Relaxed structures: P21/c Ag2SiS3(10-1) on P63/mmc WSe2(0001)

1 cell of Ag2SiS3(10-1) on 8 of WSe2(0001), with [010] along [11-20]; the film is strained by −0.2% and −0.9% in the plane and +0.8% along its normal. The learned potential PET-MAD placed the film on the substrate, for up to three pairs of terminations. DFT then relaxed up to 6 Å on each side of the interface, with the rest of the substrate held and the rest of the film rigid, and the same atoms of each slab alone.

The interface (24 Ag, 36 S, 64 Se, 12 Si and 32 W atoms), relaxed in r2SCAN+rVV10:
168
Lattice="6.5986 0 0 0 11.4292 0 0 0 60.48" pbc="T T F"
Se 1.656 0.946 6.98
Se 4.955 0.946 6.98
Se 0.006 3.803 6.98
Se 3.306 3.803 6.98
Se 1.656 6.66 6.98
Se 4.955 6.66 6.98
Se 0.006 9.518 6.98
Se 3.306 9.518 6.98
W 0.004 1.898 8.643
W 3.303 1.898 8.643
W 1.653 4.755 8.643
W 4.953 4.755 8.643
W 0.004 7.613 8.643
W 3.303 7.613 8.643
W 1.653 10.47 8.643
W 4.953 10.47 8.643
Se 1.653 0.945 10.304
Se 4.953 0.945 10.304
Se 0.004 3.803 10.304
Se 3.303 3.803 10.304
Se 1.653 6.66 10.304
Se 4.953 6.66 10.304
Se 0.004 9.517 10.304
Se 3.303 9.517 10.304
Se 0 1.905 13.62
Se 3.299 1.905 13.62
Se 1.65 4.762 13.62
Se 4.949 4.762 13.62
Se 0 7.619 13.62
Se 3.299 7.619 13.62
Se 1.65 10.477 13.62
Se 4.949 10.477 13.62
W 1.65 0.952 15.286
W 4.949 0.952 15.286
W 0 3.81 15.286
W 3.299 3.81 15.286
W 1.65 6.667 15.286
W 4.949 6.667 15.286
W 0 9.524 15.286
W 3.299 9.524 15.286
Se 0 1.905 16.952
Se 3.299 1.905 16.952
Se 1.65 4.762 16.952
Se 4.949 4.762 16.952
Se 0 7.619 16.952
Se 3.299 7.619 16.952
Se 1.65 10.477 16.952
Se 4.949 10.477 16.952
Se 1.65 0.952 20.161
Se 4.949 0.952 20.161
Se 0 3.81 20.161
Se 3.299 3.81 20.161
Se 1.65 6.667 20.161
Se 4.949 6.667 20.161
Se 0 9.524 20.161
Se 3.299 9.524 20.161
W 0 1.905 21.828
W 3.299 1.905 21.828
W 1.65 4.762 21.828
W 4.949 4.762 21.828
W 0 7.619 21.828
W 3.299 7.619 21.828
W 1.65 10.477 21.828
W 4.949 10.477 21.828
Se 1.65 0.952 23.494
Se 4.949 0.952 23.494
Se 0 3.81 23.494
Se 3.299 3.81 23.494
Se 1.65 6.667 23.494
Se 4.949 6.667 23.494
Se 0 9.524 23.494
Se 3.299 9.524 23.494
Se 3.265 1.931 26.774
Se 6.57 1.928 26.777
Se 1.621 4.786 26.782
Se 4.923 4.784 26.794
Se 3.27 7.64 26.783
Se 6.565 7.641 26.777
Se 1.623 10.502 26.776
Se 4.912 10.499 26.771
W 1.621 0.974 28.445
W 4.912 0.974 28.436
W 3.264 3.826 28.448
W 1.617 6.694 28.449
W 3.268 9.546 28.447
W 6.566 9.555 28.434
W 6.579 3.826 28.452
W 4.919 6.697 28.452
Se 3.27 1.924 30.117
Se 6.559 1.912 30.101
Se 1.626 4.792 30.114
Se 4.921 4.774 30.109
Se 3.265 7.645 30.123
Se 6.566 7.664 30.099
Se 1.616 10.499 30.11
Se 4.918 10.502 30.108
Ag 5.405 4.024 32.809
S 1.038 3.009 33.206
S 0.361 6.48 33.195
S 3.606 5.377 33.834
Si 1.459 4.917 33.973
Ag 6.021 7.499 35.204
Ag 6.453 2.478 35.37
Si 3.63 5.107 35.971
S 1.506 4.814 36.192
Ag 3.655 9.255 36.236
S 1.142 9.038 36.325
S 1.596 1.001 36.511
S 4.625 3.41 36.72
S 4.307 6.862 36.962
S 4.974 11.118 37.167
Si 0.553 10.834 37.27
Ag 0.046 6.186 37.656
Ag 2.923 2.169 38.3
Ag 2.35 8.095 38.465
Ag 5.306 3.945 39.116
Si 5.008 10.873 39.354
S 0.565 10.593 39.465
S 1.105 3.406 39.694
S 0.718 6.884 39.916
S 4.022 9.171 40.05
S 4.399 1.221 40.281
S 3.865 5.465 40.503
Si 1.71 5.187 40.615
Ag 2.003 0.68 40.856
Ag 5.809 8.073 41.609
Ag 6.26 2.412 41.676
Ag 3.469 9.797 42.431
Si 3.761 5.298 42.67
S 1.605 5.018 42.782
S 1.068 9.269 43.003
S 1.447 1.317 43.234
S 4.746 3.595 43.369
S 4.365 7.075 43.598
S 4.903 11.32 43.82
Si 0.461 11.045 43.932
Ag 0.165 6.544 44.166
Ag 2.962 2.501 44.926
Ag 2.499 8.27 44.993
Ag 5.306 4.221 45.748
Si 5.008 11.149 45.987
S 0.565 10.869 46.097
S 1.105 3.682 46.326
S 0.718 7.16 46.548
S 4.022 9.447 46.683
S 4.399 1.496 46.913
S 3.865 5.741 47.135
Si 1.71 5.463 47.248
Ag 2.003 0.956 47.488
Ag 5.657 8.239 48.124
Ag 6.218 2.744 48.288
Ag 3.298 10.153 48.915
Si 3.84 5.514 49.325
S 1.675 5.215 49.433
S 0.997 9.454 49.678
S 1.281 1.464 49.895
S 4.92 3.939 50.082
Ag 0.304 7.042 50.348
S 4.405 7.308 50.265
S 4.763 0.028 50.467
Si 0.286 11.195 50.653
Ag 3.228 2.396 51.121
Ag 2.759 8.869 51.449
Si 4.727 11.404 52.701
S 0.271 10.92 52.798
Ag 2.101 0.928 53.379
S 4.314 1.897 53.438
S 3.637 9.857 53.512

The strained slab of P21/c Ag2SiS3(10-1) alone (24 Ag, 36 S and 12 Si atoms), relaxed in r2SCAN+rVV10:
72
Lattice="6.5986 0 0 0 11.4292 0 0 0 33.6" pbc="T T F"
S 0.355 6.518 6.6
S 1.023 3.023 6.66
Ag 5.387 3.944 6.716
S 3.582 5.41 7.303
Si 1.421 4.95 7.397
Ag 6.017 7.466 8.649
Ag 6.531 2.482 8.966
Si 3.595 5.13 9.447
S 1.466 4.859 9.634
Ag 3.628 9.286 9.735
S 1.121 9.01 9.831
S 1.635 0.963 10.008
S 4.596 3.432 10.204
S 4.295 6.881 10.427
S 4.981 11.125 10.66
Si 0.554 10.813 10.766
Ag 0.024 6.208 11.149
Ag 2.928 2.178 11.798
Ag 2.365 8.078 11.961
Ag 5.311 3.942 12.609
Si 5.012 10.87 12.847
S 0.57 10.59 12.958
S 1.109 3.403 13.187
S 0.723 6.881 13.409
S 4.026 9.168 13.543
S 4.404 1.218 13.774
S 3.87 5.462 13.996
Si 1.714 5.184 14.108
Ag 2.008 0.677 14.349
Ag 5.814 8.07 15.102
Ag 6.265 2.409 15.169
Ag 3.474 9.794 15.924
Si 3.765 5.295 16.163
S 1.61 5.015 16.275
S 1.072 9.266 16.496
S 1.452 1.314 16.727
S 4.751 3.592 16.862
S 4.37 7.072 17.091
S 4.907 11.317 17.313
Si 0.465 11.042 17.424
Ag 0.17 6.541 17.659
Ag 2.966 2.498 18.419
Ag 2.504 8.267 18.486
Ag 5.311 4.218 19.241
Si 5.012 11.146 19.48
S 0.57 10.866 19.59
S 1.109 3.679 19.819
S 0.723 7.157 20.041
S 4.026 9.444 20.175
S 4.404 1.494 20.406
S 3.87 5.738 20.628
Si 1.714 5.46 20.741
Ag 2.008 0.953 20.981
Ag 5.662 8.236 21.617
Ag 6.222 2.741 21.781
Ag 3.302 10.15 22.407
Si 3.845 5.511 22.817
S 1.679 5.212 22.926
S 1.001 9.451 23.171
S 1.286 1.461 23.387
S 4.924 3.937 23.575
Ag 0.308 7.039 23.841
S 4.41 7.305 23.758
S 4.768 0.025 23.96
Si 0.291 11.192 24.146
Ag 3.233 2.393 24.614
Ag 2.763 8.866 24.941
Si 4.732 11.402 26.194
S 0.276 10.917 26.291
Ag 2.106 0.925 26.872
S 4.319 1.894 26.931
S 3.642 9.854 27.005
